Relaxed surfaces of GdNi7O12 (Im-3)

Miller indices refer to the conventional cell with roughly a = 7.2 Å. A slab's termination, or an adsorbate's site, needn't be the most stable one. Unless it was free, the lattice is the bulk crystal's, which may come from another functional.

A (110) slab with CO2H added as an adsorbate (1 C, 4 Gd, 1 H, 28 Ni and 50 O atoms, net moment 14.6 μB), relaxed in RPBE with the first 42 atoms held:
84
Lattice="6.3111 0 0 -2.1037 11.9003 0 0 0 25.686" pbc="T T F"
O 4.75 4.96 6.566
O 0.178 2.685 6.669
O -0.693 8.331 6.884
O 3.395 2.538 7.07
O 2.574 6.356 7.116
O 0.484 0.249 7.243
Ni 0.98 7.409 7.326
Ni 1.87 1.513 7.382
Ni 5.23 1.486 7.383
Ni -0.015 4.362 7.435
Ni 3.175 4.373 7.379
Ni 4.43 6.824 7.381
Ni -1.203 10.144 7.363
O 3.968 0.176 8.074
Ni 1.755 10.251 8.212
O -0.072 6.069 8.282
O 1.548 4.129 8.422
O 3.55 10.009 8.449
O 1.501 8.469 8.897
O -0.016 10.476 8.896
O 5.703 2.3 9.144
O 4.104 4.627 9.162
O 1.884 1.37 9.276
O 4.023 7.285 9.255
Gd 0 0 10.004
Ni 3.156 0 10.004
Ni 1.052 2.975 10.004
Ni 4.207 2.975 10.004
Ni -1.052 5.95 10.004
Gd 2.104 5.95 10.004
Ni 0 8.925 10.004
Ni 3.156 8.925 10.004
O 0.085 4.523 10.709
O 2.188 10.473 10.709
O 4.292 1.324 10.888
O 2.679 3.605 10.888
O 0.085 7.274 10.888
O -1.528 9.556 10.888
O 0.575 1.938 11.593
O 4.123 5.846 11.593
O 2.679 7.888 11.593
O -0.085 11.797 11.593
O 3.672 11.508 12.382
Ni 2.075 1.505 12.532
O 1.507 5.564 12.472
Ni 4.242 7.442 12.495
Ni 5.254 1.474 12.629
Ni -0.029 4.437 12.614
Ni 3.119 4.488 12.595
Ni 1.069 7.459 12.61
Ni -1.036 10.405 12.577
Ni 2.169 10.432 12.593
O 4.741 3.363 12.692
O 0.622 9.355 12.829
O 3.573 1.068 13.548
O 2.002 3.081 13.512
O -0.561 6.969 13.47
O 4.328 9.003 13.468
O -0.688 11.136 14.342
O 3.574 5.283 14.404
O 5.988 1.535 14.538
O -0.249 4.303 14.536
O 1.918 7.619 14.464
O 2.26 10.486 14.465
Gd 3.954 2.992 15.026
Ni 3.037 0.02 15.062
Ni 5.225 5.961 15.097
Ni 3.228 8.816 15.071
Ni 0.969 2.9 15.212
Gd -0.157 8.798 15.173
Ni 1.943 5.853 15.256
Ni 4.065 11.63 15.266
O 2.24 1.578 15.831
O 4.376 7.501 15.827
O 2.073 4.202 16.003
O 0.406 6.47 16.029
O 4.238 9.986 16.085
O 4.692 0.239 16.651
O 0.893 10.678 16.891
O 0.169 2.812 17.023
O 5.268 3.214 17.166
C 1.945 11.234 17.327
O 2.365 10.904 18.555
H 3.202 11.377 18.718

A (110) slab with CO2H added as an adsorbate (1 C, 4 Gd, 1 H, 28 Ni and 50 O atoms, net moment 15.5 μB), relaxed in RPBE with the first 42 atoms held:
84
Lattice="6.3111 0 0 -2.1037 11.9003 0 0 0 25.686" pbc="T T F"
O 4.75 4.96 6.566
O 0.178 2.685 6.669
O -0.693 8.331 6.884
O 3.395 2.538 7.07
O 2.574 6.356 7.116
O 0.484 0.249 7.243
Ni 0.98 7.409 7.326
Ni 1.87 1.513 7.382
Ni 5.23 1.486 7.383
Ni -0.015 4.362 7.435
Ni 3.175 4.373 7.379
Ni 4.43 6.824 7.381
Ni -1.203 10.144 7.363
O 3.968 0.176 8.074
Ni 1.755 10.251 8.212
O -0.072 6.069 8.282
O 1.548 4.129 8.422
O 3.55 10.009 8.449
O 1.501 8.469 8.897
O -0.016 10.476 8.896
O 5.703 2.3 9.144
O 4.104 4.627 9.162
O 1.884 1.37 9.276
O 4.023 7.285 9.255
Gd 0 0 10.004
Ni 3.156 0 10.004
Ni 1.052 2.975 10.004
Ni 4.207 2.975 10.004
Ni -1.052 5.95 10.004
Gd 2.104 5.95 10.004
Ni 0 8.925 10.004
Ni 3.156 8.925 10.004
O 0.085 4.523 10.709
O 2.188 10.473 10.709
O 4.292 1.324 10.888
O 2.679 3.605 10.888
O 0.085 7.274 10.888
O -1.528 9.556 10.888
O 0.575 1.938 11.593
O 4.123 5.846 11.593
O 2.679 7.888 11.593
O -0.085 11.797 11.593
O 3.658 11.496 12.427
Ni 2.095 1.487 12.519
O 1.526 5.534 12.465
Ni 4.241 7.438 12.509
Ni 5.243 1.479 12.574
Ni -0.033 4.444 12.604
Ni 3.135 4.472 12.61
Ni 1.074 7.433 12.575
Ni -1.035 10.425 12.633
Ni 2.131 10.43 12.618
O 4.742 3.368 12.688
O 0.6 9.344 12.784
O -0.555 6.91 13.438
O 3.591 0.965 13.462
O 2.112 3.045 13.538
O 4.348 9.003 13.533
O -0.233 1.605 14.371
O 3.593 5.246 14.429
O 1.962 7.563 14.445
O -0.227 4.298 14.52
O 2.144 10.376 14.531
O -0.707 11.124 14.539
Ni 3.02 0.04 15.109
Gd 4.006 2.85 15.085
Ni 5.226 5.946 15.099
Gd -0.035 8.715 15.066
Ni 3.21 8.788 15.104
Ni 0.999 2.927 15.175
Ni 1.973 5.811 15.265
Ni 3.926 11.876 15.256
O 4.394 7.533 15.804
O 2.181 1.557 15.856
O 4.505 0.627 16.046
O 2.09 4.18 16.02
O 0.427 6.449 16.009
O 3.89 10.225 16.501
O 0.16 2.829 17.005
O 5.312 3.345 17.19
O -0.331 9.712 17.266
C -1.48 10.164 17.431
O -1.82 10.649 18.638
H 3.572 10.975 18.58

A (110) slab with CO2H added as an adsorbate (1 C, 4 Gd, 1 H, 28 Ni and 50 O atoms, net moment 15.5 μB), relaxed in RPBE with the first 42 atoms held:
84
Lattice="6.3111 0 0 -2.1037 11.9003 0 0 0 25.686" pbc="T T F"
O 5.378 3.29 6
O 0.242 2.815 6.182
O 4.153 10.109 7.144
O 4.615 0.494 7.159
O 2.143 4.21 7.172
O 0.434 6.477 7.155
O 2.302 1.586 7.345
O 4.385 7.549 7.35
Ni 1.975 5.846 7.931
Ni 4.045 11.774 7.918
Ni 1.058 2.937 8.005
Ni 3.123 0.017 8.081
Gd 4.068 2.88 8.109
Ni 5.247 5.975 8.074
Gd -0.156 8.819 8.141
Ni 3.175 8.874 8.065
O 1.901 10.258 8.645
O -0.162 4.342 8.679
O 1.936 7.596 8.737
O -0.615 11.187 8.737
O -0.165 1.612 8.77
O 3.618 5.276 8.776
O 2.15 3.065 9.642
O 3.639 1.014 9.704
O -0.563 6.997 9.689
O 4.287 9.039 9.693
O 4.783 3.382 10.501
O 0.575 9.332 10.501
Ni 2.104 1.488 10.605
Ni 5.259 1.488 10.605
Ni 0 4.463 10.605
Ni 3.156 4.463 10.605
Ni 1.052 7.438 10.605
Ni 4.207 7.438 10.605
Ni -1.052 10.413 10.605
Ni 2.104 10.413 10.605
O 1.528 5.543 10.709
O 3.632 11.494 10.709
O 0.575 1.938 11.593
O 4.123 5.846 11.593
O 2.679 7.888 11.593
O -0.085 11.797 11.593
O 4.336 1.329 12.307
O 2.661 3.594 12.298
O 0.201 7.294 12.422
O -1.423 9.631 12.378
O 0.117 4.56 12.473
O 2.195 10.48 12.477
Ni 4.215 2.995 13.131
Gd 2.139 5.87 13.11
Gd 6.293 0.037 13.187
Ni 3.124 0.083 13.17
Ni 1.022 2.992 13.205
Ni 5.256 5.937 13.155
Ni 3.263 8.87 13.156
Ni 0.063 8.953 13.258
O 1.868 1.428 13.931
O 4.023 7.241 13.889
O 5.705 2.36 14.019
O 4.102 4.619 14
O 1.566 8.488 14.339
O 0.073 10.498 14.353
O 3.66 9.979 14.72
O 1.471 4.113 14.79
O -0.138 6.069 14.915
Ni 1.851 10.261 14.93
O 4.055 0.19 14.978
O 0.423 0.268 15.694
Ni 1.977 1.347 15.802
Ni 5.163 1.57 15.765
Ni -0.124 4.382 15.778
Ni 3.107 4.369 15.783
Ni 4.375 6.825 15.762
Ni 0.921 7.4 15.817
O 3.458 2.527 15.999
O 2.513 6.337 16.023
Ni -1.26 10.227 15.961
O -0.775 8.306 16.207
O -0.075 2.779 16.587
O 4.647 5.013 16.627
O -0.319 10.57 17.631
O 2.195 0.943 17.683
C -0.031 11.684 18.179
H 0.166 11.627 19.268

A (110) slab with H added as an adsorbate (4 Gd, 1 H, 28 Ni and 48 O atoms, net moment 15.8 μB), relaxed in RPBE with the first 56 atoms held:
81
Lattice="6.3111 0 0 -2.1037 11.9003 0 0 0 25.686" pbc="T T F"
O 5.388 3.309 5.978
O 0.239 2.811 6.169
O 4.618 0.491 7.133
O 0.43 6.469 7.123
O 4.146 10.111 7.115
O 2.14 4.21 7.151
O 2.298 1.585 7.316
O 4.373 7.541 7.302
Ni 1.968 5.844 7.911
Ni 4.045 11.772 7.902
Ni 3.119 0.011 8.049
Ni 1.061 2.937 7.995
Ni 5.236 5.967 8.037
Ni 3.165 8.869 8.03
Gd 4.072 2.878 8.09
Gd -0.161 8.813 8.116
O 1.897 10.255 8.631
O -0.155 4.341 8.672
O 1.932 7.593 8.717
O -0.617 11.184 8.719
O -0.155 1.609 8.765
O 3.615 5.277 8.756
O 3.632 1.037 9.617
O 2.188 3.079 9.617
O -0.575 6.987 9.617
O 4.292 9.029 9.617
O 4.783 3.382 10.501
O 0.575 9.332 10.501
Ni 2.104 1.488 10.605
Ni 5.259 1.488 10.605
Ni 0 4.463 10.605
Ni 3.156 4.463 10.605
Ni 1.052 7.438 10.605
Ni 4.207 7.438 10.605
Ni -1.052 10.413 10.605
Ni 2.104 10.413 10.605
O 1.528 5.543 10.709
O 3.632 11.494 10.709
O 0.575 1.938 11.593
O 4.123 5.846 11.593
O 2.679 7.888 11.593
O -0.085 11.797 11.593
O 4.292 1.324 12.297
O 2.679 3.605 12.297
O 0.085 7.274 12.297
O -1.528 9.556 12.297
O 0.085 4.523 12.477
O 2.188 10.473 12.477
Gd 0 0 13.182
Ni 3.156 0 13.182
Ni 1.052 2.975 13.182
Ni 4.207 2.975 13.182
Ni -1.052 5.95 13.182
Gd 2.104 5.95 13.182
Ni 0 8.925 13.182
Ni 3.156 8.925 13.182
O 1.917 1.354 13.82
O 4.066 4.622 14.034
O 4.028 7.303 13.971
O 5.704 2.303 14.082
O 1.494 8.477 14.289
O -0.024 10.486 14.293
O 0.18 5.922 14.678
O 3.539 10.022 14.752
Ni 1.743 10.254 14.988
O 3.947 0.179 15.15
O 1.491 3.696 15.123
Ni 2.029 1.542 15.691
Ni 3.167 4.409 15.809
Ni -0.085 4.482 15.806
Ni 0.86 7.341 15.77
Ni -1.219 10.223 15.827
O 0.494 0.378 15.934
Ni 5.167 1.513 15.885
O 2.506 6.26 15.933
Ni 4.164 7.103 15.861
O 3.553 2.529 16.162
O -0.745 8.286 16.23
O 4.712 5.258 16.55
O -0.257 2.928 16.923
H 5.374 3.182 17.576

A (110) slab (4 Gd, 28 Ni and 48 O atoms, net moment 15.8 μB), relaxed in RPBE with the first 56 atoms held:
80
Lattice="6.3111 0 0 -2.1037 11.9003 0 0 0 25.686" pbc="T T F"
O 5.388 3.309 5.978
O 0.239 2.811 6.169
O 4.618 0.491 7.133
O 0.43 6.469 7.123
O 4.146 10.111 7.115
O 2.14 4.21 7.151
O 2.298 1.585 7.316
O 4.373 7.541 7.302
Ni 1.968 5.844 7.911
Ni 4.045 11.772 7.902
Ni 3.119 0.011 8.049
Ni 1.061 2.937 7.995
Ni 5.236 5.967 8.037
Ni 3.165 8.869 8.03
Gd 4.072 2.878 8.09
Gd -0.161 8.813 8.116
O 1.897 10.255 8.631
O -0.155 4.341 8.672
O 1.932 7.593 8.717
O -0.617 11.184 8.719
O -0.155 1.609 8.765
O 3.615 5.277 8.756
O 3.632 1.037 9.617
O 2.188 3.079 9.617
O -0.575 6.987 9.617
O 4.292 9.029 9.617
O 4.783 3.382 10.501
O 0.575 9.332 10.501
Ni 2.104 1.488 10.605
Ni 5.259 1.488 10.605
Ni 0 4.463 10.605
Ni 3.156 4.463 10.605
Ni 1.052 7.438 10.605
Ni 4.207 7.438 10.605
Ni -1.052 10.413 10.605
Ni 2.104 10.413 10.605
O 1.528 5.543 10.709
O 3.632 11.494 10.709
O 0.575 1.938 11.593
O 4.123 5.846 11.593
O 2.679 7.888 11.593
O -0.085 11.797 11.593
O 4.292 1.324 12.297
O 2.679 3.605 12.297
O 0.085 7.274 12.297
O -1.528 9.556 12.297
O 0.085 4.523 12.477
O 2.188 10.473 12.477
Gd 0 0 13.182
Ni 3.156 0 13.182
Ni 1.052 2.975 13.182
Ni 4.207 2.975 13.182
Ni -1.052 5.95 13.182
Gd 2.104 5.95 13.182
Ni 0 8.925 13.182
Ni 3.156 8.925 13.182
O 1.913 1.352 13.837
O 4.079 4.624 14.025
O 4.03 7.309 13.968
O 5.71 2.289 14.053
O 1.496 8.487 14.29
O -0.022 10.487 14.286
O 0.161 5.933 14.688
O 3.536 10.037 14.755
O 1.5 3.76 15.024
Ni 1.735 10.271 14.992
O 3.954 0.198 15.176
Ni 2.094 1.47 15.696
Ni -0.108 4.431 15.793
Ni 3.16 4.42 15.795
Ni 0.856 7.349 15.763
Ni -1.21 10.218 15.824
O 0.573 0.354 15.943
Ni 5.233 1.602 15.88
O 2.502 6.267 15.903
Ni 4.166 7.094 15.854
O 3.532 2.552 16.114
O -0.749 8.286 16.226
O 4.684 5.25 16.546
O -0.22 2.924 16.752

A (110) slab with OH added as an adsorbate (4 Gd, 1 H, 28 Ni and 49 O atoms, net moment 15.1 μB), relaxed in RPBE with the first 56 atoms held:
82
Lattice="6.3111 0 0 -2.1037 11.9003 0 0 0 25.686" pbc="T T F"
O 5.388 3.309 5.978
O 0.239 2.811 6.169
O 4.618 0.491 7.133
O 0.43 6.469 7.123
O 4.146 10.111 7.115
O 2.14 4.21 7.151
O 2.298 1.585 7.316
O 4.373 7.541 7.302
Ni 1.968 5.844 7.911
Ni 4.045 11.772 7.902
Ni 3.119 0.011 8.049
Ni 1.061 2.937 7.995
Ni 5.236 5.967 8.037
Ni 3.165 8.869 8.03
Gd 4.072 2.878 8.09
Gd -0.161 8.813 8.116
O 1.897 10.255 8.631
O -0.155 4.341 8.672
O 1.932 7.593 8.717
O -0.617 11.184 8.719
O -0.155 1.609 8.765
O 3.615 5.277 8.756
O 3.632 1.037 9.617
O 2.188 3.079 9.617
O -0.575 6.987 9.617
O 4.292 9.029 9.617
O 4.783 3.382 10.501
O 0.575 9.332 10.501
Ni 2.104 1.488 10.605
Ni 5.259 1.488 10.605
Ni 0 4.463 10.605
Ni 3.156 4.463 10.605
Ni 1.052 7.438 10.605
Ni 4.207 7.438 10.605
Ni -1.052 10.413 10.605
Ni 2.104 10.413 10.605
O 1.528 5.543 10.709
O 3.632 11.494 10.709
O 0.575 1.938 11.593
O 4.123 5.846 11.593
O 2.679 7.888 11.593
O -0.085 11.797 11.593
O 4.292 1.324 12.297
O 2.679 3.605 12.297
O 0.085 7.274 12.297
O -1.528 9.556 12.297
O 0.085 4.523 12.477
O 2.188 10.473 12.477
Gd 0 0 13.182
Ni 3.156 0 13.182
Ni 1.052 2.975 13.182
Ni 4.207 2.975 13.182
Ni -1.052 5.95 13.182
Gd 2.104 5.95 13.182
Ni 0 8.925 13.182
Ni 3.156 8.925 13.182
O 1.884 1.372 13.918
O 4.017 7.275 13.919
O 5.705 2.297 14.035
O 4.113 4.622 14.038
O 1.502 8.414 14.185
O -0.008 10.468 14.293
O 3.577 10.011 14.715
O 1.533 4.143 14.771
O -0.044 6.127 15.017
O 4.009 0.17 15.083
Ni 1.787 10.214 15.085
Ni 1.854 1.523 15.801
Ni 5.221 1.502 15.795
Ni -0.012 4.386 15.791
Ni 3.157 4.369 15.801
Ni 4.385 6.786 15.768
Ni -1.213 10.154 15.807
O 0.479 0.257 15.942
Ni 0.926 7.498 15.939
O 3.379 2.534 16.117
O 2.541 6.405 16.089
O -0.811 8.326 16.258
O 0.155 2.7 16.521
O 4.72 4.968 16.626
O 1.669 9.051 16.786
H 2.575 8.828 17.071

A (110) slab (3 Gd, 21 Ni and 36 O atoms), relaxed in r2SCAN with the first 20 atoms held:
60
Lattice="6.2022 0 0 -2.0674 5.8475 0 0 0 29.6838" pbc="T T F"
O -0.554 1.931 12.754
O 2.13 5.726 12.754
O 2.005 1.297 13.433
O 3.581 3.525 13.433
O -0.062 4.43 13.643
Gd 0 0 14.321
Ni 3.101 0 14.321
Ni -1.034 2.924 14.321
Ni 2.067 2.924 14.321
O 4.197 1.418 15
O 0.554 2.323 15.21
O 2.13 4.551 15.21
O 2.005 0.121 15.889
O 4.689 3.917 15.889
O 5.648 0.392 16.777
Ni 1.034 1.462 16.853
Ni 4.135 1.462 16.853
O 2.622 2.532 16.93
Ni 0 4.386 16.853
Ni 3.101 4.386 16.853
O 0.351 3.347 7.622
O 1.096 4.401 7.622
O 1.624 0.597 8.397
O 4.114 4.117 8.397
O 4.068 1.509 8.576
Gd 2.282 2.772 9.242
Ni -1.964 5.775 9.223
Ni -1.005 2.941 9.276
Ni 1.027 5.815 9.276
O -0.092 4.451 9.965
O 0.128 1.636 10.061
O 2.635 5.181 10.061
O 2.644 0.972 10.859
O 4.1 3.03 10.859
O 1.494 3.329 11.647
Ni 1.022 1.478 11.771
Ni 4.145 1.455 11.81
Ni -0.032 4.408 11.796
Ni 3.082 4.392 11.771
O -1.542 5.476 11.931
O 0.07 2.795 17.812
O 1.523 4.85 17.812
O 1.483 0.637 18.567
O 4.029 4.237 18.567
O 4.006 1.553 18.748
Gd 2.067 2.924 19.295
Ni -1.001 2.949 19.39
Ni -2.031 5.822 19.442
Ni 1.021 5.809 19.39
O 0.238 4.217 20.001
O 0.023 1.515 20.451
O 2.714 5.321 20.451
Ni 4.509 1.197 21.142
O 2.771 0.708 21.232
O 4.391 2.999 21.232
Ni 0.001 4.385 21.852
Ni 1.161 1.377 22.007
Ni 3.223 4.294 22.007
O 1.59 3.261 22.071
O -1.444 5.407 22.435

A (211) slab (4 Gd, 28 Ni and 48 O atoms, net moment 0.3 μB), relaxed in r2SCAN with the first 32 atoms held:
80
Lattice="6.2022 0 0 0 10.1282 0 0 0 28.614" pbc="T T F"
O 4.197 4.176 11.849
O 3.581 1.567 12.153
O 4.689 9.24 12.545
O 0.554 7.52 12.754
O 4.197 6.631 13.025
Ni 0 0 13.146
Ni 3.101 0 13.146
Gd 0 5.064 13.146
Ni 3.101 5.064 13.146
O 2.005 3.497 13.267
O 5.648 2.608 13.538
O 1.513 0.889 13.747
O 2.622 8.561 14.139
O 2.005 5.953 14.442
Ni 1.034 2.532 14.608
Ni 4.135 2.532 14.608
O 4.197 4.385 14.563
Ni 1.034 7.596 14.608
Ni 4.135 7.596 14.608
O 4.073 0.679 14.652
O 0.062 9.24 14.773
O 5.648 6.631 15.076
O 0.554 4.176 15.468
O 2.622 2.456 15.678
O 0.062 1.567 15.948
Gd 2.067 0 16.069
Ni 5.169 0 16.069
Ni 2.067 5.064 16.069
Ni 5.169 5.064 16.069
O 4.073 8.561 16.191
O 1.513 7.672 16.461
O 3.581 5.953 16.671
O 1.326 2.852 8.207
O 6.035 0.753 9.007
Ni 6 2.645 9.071
O 5.723 4.503 9.058
Ni 2.7 2.844 9.223
O 2.819 4.618 9.361
O 4.397 2.375 9.897
O 2.185 1.319 10.133
Ni 1.051 5.069 10.183
Ni 4.326 5.216 10.191
O 6.031 8.62 10.295
Ni 0.907 10.124 10.28
Gd 4.217 10.092 10.339
O 3.641 7.525 10.616
O 5.763 6.007 10.946
O 0.544 3.322 11.06
O 2.143 9.384 11.534
O 6.056 0.92 11.585
Ni 2.033 2.415 11.692
Ni 5.096 2.545 11.708
O 2.002 5.711 11.742
Ni 2.123 7.549 11.692
Ni 5.193 7.621 11.69
O 4.66 3.479 17.221
O 3.945 0.841 17.348
Ni 6.192 7.637 17.433
O 0.118 9.455 17.393
Ni 3.056 2.526 17.536
O 6.136 5.798 17.5
Ni 3.079 7.595 17.5
Ni 6.173 2.516 17.732
O 2.201 4.21 17.804
O 1.545 1.595 18.134
O 4.719 7.631 18.49
O 2.556 9.227 18.571
O 2.193 6.576 18.928
Ni 0.945 0.013 19.022
Ni 0.994 5.141 18.962
Gd 4.307 5.246 18.974
Ni 4.166 10.097 18.974
O 6.153 3.67 19.189
O 5.617 0.957 19.29
Ni 2.623 7.936 20.124
O 6.116 5.987 20.204
O 0.747 8.696 20.18
Ni 5.363 7.71 20.361
O 4.127 9.166 20.557
O 3.826 6.766 20.803

A (301) slab (5 Gd, 35 Ni and 60 O atoms, net moment 1.9 μB), relaxed in r2SCAN with the first 40 atoms held:
100
Lattice="7.1617 0 0 3.5809 11.3237 0 0 0 27.3363" pbc="T T F"
O 3.581 1.893 11.706
O 5.905 6.632 11.848
O 8.418 6.632 11.848
O 1.364 0.397 12.219
O 5.797 0.397 12.219
Ni 1.79 2.265 12.279
Ni 5.371 2.265 12.279
O 2.216 4.132 12.339
O 4.945 4.132 12.339
Ni 3.581 7.927 12.279
Ni 7.162 7.927 12.279
O 5.905 9.221 12.711
O 8.418 9.221 12.711
O 7.162 2.637 12.852
O 3.581 6.303 13.176
Ni 0 0 13.412
Gd 3.581 0 13.412
Ni 1.79 5.662 13.412
Ni 5.371 5.662 13.412
O 7.162 5.021 13.647
O 3.581 8.687 13.971
O 2.324 2.103 14.112
O 4.837 2.103 14.112
Ni 3.581 3.397 14.544
Ni 7.162 3.397 14.544
O 5.797 7.192 14.484
O 8.526 7.192 14.484
Ni 5.371 9.059 14.544
Ni 8.952 9.059 14.544
O 4.945 10.926 14.604
O 9.378 10.926 14.604
O 2.324 4.692 14.975
O 4.837 4.692 14.975
O 7.162 9.431 15.117
O 7.162 1.774 15.441
Ni 1.79 1.132 15.676
Ni 5.371 1.132 15.676
Gd 3.581 6.794 15.676
Ni 7.162 6.794 15.676
O 3.581 0.491 15.912
O 8.392 8.024 7.488
O 5.624 8.272 7.696
O 9.316 7.221 7.959
O 4.865 7.193 8.211
O 7.175 3.564 8.538
Ni 7.141 8.414 8.811
O 3.59 2.658 8.894
Ni 5.392 3.378 8.936
Ni 1.792 3.314 8.977
Gd 3.736 9.152 9.064
O 7.145 6.495 9.431
O 9.531 11.041 9.544
O 4.928 11.148 9.608
O 2.19 4.933 9.941
O 8.624 8.654 9.947
Ni 3.789 1.185 10.02
O 4.997 4.942 9.963
Ni 5.38 6.798 10.031
Ni 8.974 6.79 9.978
Ni 7.151 1.008 10.062
O 5.843 8.649 10.124
O 5.722 2.16 10.382
O 1.146 2.412 10.53
O 3.608 7.182 10.555
O 7.25 10.86 10.925
Ni 3.584 4.561 11.139
Gd 7.191 4.573 11.12
Ni 8.971 10.169 11.122
Ni 5.436 10.228 11.16
O 3.6 9.554 11.383
O 7.158 4.168 16.243
O 4.785 8.755 16.307
O 9.53 8.788 16.302
Ni 3.593 10.03 16.748
Ni 1.85 4.469 16.79
Ni 5.353 4.482 16.824
O 2.167 2.571 16.907
O 4.976 2.607 16.873
Ni 7.126 10.323 16.894
O 5.892 6.413 17.001
O 8.45 6.465 16.979
O 5 11.095 17.188
O 9.382 11.14 17.169
O 3.614 4.931 17.308
Ni 8.862 8.111 17.941
Ni 5.346 8.012 17.966
O 7.095 8.798 17.965
Ni 3.598 2.278 18.137
Ni 7.2 5.707 18.132
O 3.603 0.078 18.449
Gd 7.229 2.715 18.413
O 3.493 7.482 18.501
O 5.933 4.583 18.672
Ni 5.442 0.4 18.835
O 8.591 4.725 18.793
Ni 1.773 0.382 18.855
Ni 3.095 5.71 18.933
O 5.018 2.054 19.329
O 7.186 0.639 19.399
O 2.201 2.038 19.36

A (310) slab (5 Gd, 35 Ni and 60 O atoms, net moment 0.3 μB), relaxed in r2SCAN with the first 40 atoms held:
100
Lattice="7.1617 0 0 -3.5809 11.3237 0 0 0 26.6099" pbc="T T F"
Ni 1.79 0 11.484
Ni 5.371 0 11.484
Ni 0 5.662 11.484
Ni 3.581 5.662 11.484
O 0 0.235 12.126
O 3.581 3.97 12.245
O -1.364 7.867 12.219
O 1.364 7.867 12.219
O 2.324 1.564 12.455
O 4.837 1.564 12.455
Ni 1.79 3.397 12.617
Ni 5.371 3.397 12.617
Ni 0 9.059 12.617
Gd 3.581 9.059 12.617
O -1.257 5.23 12.779
O 1.257 5.23 12.779
O 0 2.824 12.989
O -1.364 10.251 13.014
O 1.364 10.251 13.014
O 3.581 6.559 13.108
Ni 0 1.132 13.749
Ni 3.581 1.132 13.749
Ni -1.79 6.794 13.749
Ni 1.79 6.794 13.749
O 0 7.029 14.39
O 2.216 3.337 14.484
O 4.945 3.337 14.484
O 3.581 10.764 14.51
O -2.324 8.358 14.719
O 2.324 8.358 14.719
Gd 0 4.529 14.882
Ni 3.581 4.529 14.882
Ni -1.79 10.191 14.882
Ni 1.79 10.191 14.882
O 2.324 0.701 15.044
O 4.837 0.701 15.044
O 2.216 5.722 15.279
O 4.945 5.722 15.279
O 0 9.618 15.253
O 0 2.029 15.373
O 0 1.501 7.647
O 2.126 5.593 7.752
O 5.036 5.593 7.752
Ni 1.645 1.185 8.216
Ni 5.517 1.185 8.216
Gd 0 6.685 8.191
O -2.092 10.668 8.189
O 2.092 10.668 8.189
Ni 3.581 6.657 8.27
O 3.581 0.739 8.361
O 2.271 2.932 8.381
O 4.891 2.932 8.381
O 0 4.425 8.488
O -2.254 7.926 8.565
O 2.254 7.926 8.565
Ni 0 10.37 9.039
Ni 1.738 4.506 9.175
Ni 5.423 4.506 9.175
Ni 3.581 10.154 9.228
O 0 8.544 9.715
O 3.581 4.842 9.798
O 1.363 1.136 10.091
O 5.798 1.136 10.091
O -1.253 6.105 10.193
O 1.253 6.105 10.193
Gd 3.581 2.321 10.265
Ni -1.783 7.932 10.326
Ni 1.783 7.932 10.326
Ni 0 2.317 10.467
O -2.359 9.715 10.575
O 2.359 9.715 10.575
O 1.32 3.541 10.751
O 5.842 3.541 10.751
O 3.581 7.373 10.782
O 0 11.129 10.786
Ni 1.806 2.221 16.036
Ni 5.356 2.221 16.036
Ni 3.581 7.921 15.957
Ni 0 7.926 16.137
O -2.158 10.273 16.745
O 2.158 10.273 16.745
O 3.581 2.21 16.76
O 0 6.151 16.847
Gd 0 11.268 16.98
O -2.158 7.603 17.105
O 2.158 7.603 17.105
Ni 1.849 5.82 17.211
Ni 5.313 5.82 17.211
Ni 0 0.04 17.251
O 1.627 3.918 17.315
O 5.535 3.918 17.315
Ni 3.581 3.843 17.399
O 1.296 1.285 17.694
O 5.866 1.285 17.694
Ni 0 2.749 17.86
O 3.581 5.526 17.921
O 0 9.003 17.88
Ni -1.944 9.085 18.206
Ni 1.944 9.085 18.206
O 3.581 9.647 18.821

A (100) slab (3 Gd, 21 Ni and 36 O atoms, net moment 1.8 μB), relaxed in r2SCAN with the first 20 atoms held:
60
Lattice="7.1617 0 0 0 7.1617 0 0 0 24.8661" pbc="T T F"
Ni 0 0 11.271
Ni 3.581 0 11.271
O 2.324 1.364 11.271
O 4.837 1.364 11.271
Ni 0 3.581 11.271
Gd 3.581 3.581 11.271
O 2.324 5.797 11.271
O 4.837 5.797 11.271
O 1.364 3.581 12.527
O 5.797 3.581 12.527
O 0 1.257 12.635
O 0 5.905 12.635
Ni 1.79 1.79 13.061
Ni 5.371 1.79 13.061
Ni 1.79 5.371 13.061
Ni 5.371 5.371 13.061
O 3.581 2.324 13.487
O 3.581 4.837 13.487
O 2.216 0 13.595
O 4.945 0 13.595
O 1.455 2.309 7.547
Ni 0.069 3.548 7.607
O 1.439 4.807 7.594
O 6.087 2.106 7.66
O 6.079 4.945 7.657
Gd 7.127 7.101 7.843
Ni 3.573 0.5 7.918
Ni 2.753 3.55 7.956
O 3.62 2.186 8.845
O 2.04 7.123 8.767
O 5.085 7.114 8.784
O 3.559 4.765 9.041
Ni 5.442 1.825 9.419
Ni 5.387 5.295 9.397
Ni 1.741 1.777 9.485
Ni 1.78 5.368 9.471
O 7.144 1.252 9.904
O 0.001 5.897 9.886
O 1.413 3.597 10.07
O 5.743 3.574 10.051
Ni 0.001 3.58 14.736
O 1.253 2.24 14.775
O 5.905 2.246 14.774
O 1.26 4.912 14.779
O 5.911 4.923 14.773
Ni 3.581 3.58 14.853
Gd 0.003 -0.001 14.985
Ni 3.581 0.001 14.963
O 3.582 2.2 16.101
O 3.584 4.96 16.1
O 5.006 0 16.212
O 2.158 7.161 16.213
Ni 1.747 1.913 16.613
Ni 5.417 1.912 16.608
Ni 1.749 5.248 16.613
Ni 5.418 5.25 16.608
O 0 1.335 16.926
O 0.002 5.826 16.927
O 1.481 3.58 17.216
O 5.703 3.581 17.201
